Relaxed structures from a DFT study of gaseous Ge(OEt); name: ethoxogermanium

They can include metastable forms and fragments. An ion may have rearranged or come apart. Learned potentials proposed many of the starting structures.

The neutral form of Ge(OEt) (2 C, 1 Ge, 5 H and 1 O atoms, doublet), relaxed in ωB97X-D3(BJ):
9
pbc="F F F"
Ge -2.142 -1.463 -1.198
C 0.872 -0.058 0.569
C -0.268 0.461 -0.287
O -1.449 -0.3 -0.053
H 1.121 -1.086 0.292
H 0.591 -0.043 1.624
H 1.764 0.562 0.435
H 0.005 0.424 -1.35
H -0.494 1.502 -0.034

The cation of Ge(OEt) (2 C, 1 Ge, 5 H and 1 O atoms, charge +1, singlet), relaxed in ωB97X-D3(BJ):
9
pbc="F F F"
Ge -2.527 -1.492 -0.634
C 0.856 -0.061 0.588
C -0.131 0.494 -0.408
O -1.272 -0.416 -0.539
H 1.246 -1.027 0.262
H 0.406 -0.161 1.577
H 1.695 0.634 0.665
H 0.283 0.583 -1.412
H -0.557 1.448 -0.098

The anion of Ge(OEt) (2 C, 1 Ge, 5 H and 1 O atoms, charge -1, triplet), relaxed in ωB97X-D3(BJ):
9
pbc="F F F"
Ge 2.168 0.362 -1.721
C -0.506 -0.747 0.452
C -0.093 0.647 -0.022
O 1.29 0.782 -0.099
H -1.597 -0.838 0.524
H -0.133 -1.496 -0.253
H -0.068 -0.954 1.433
H -0.572 0.845 -0.997
H -0.491 1.399 0.683
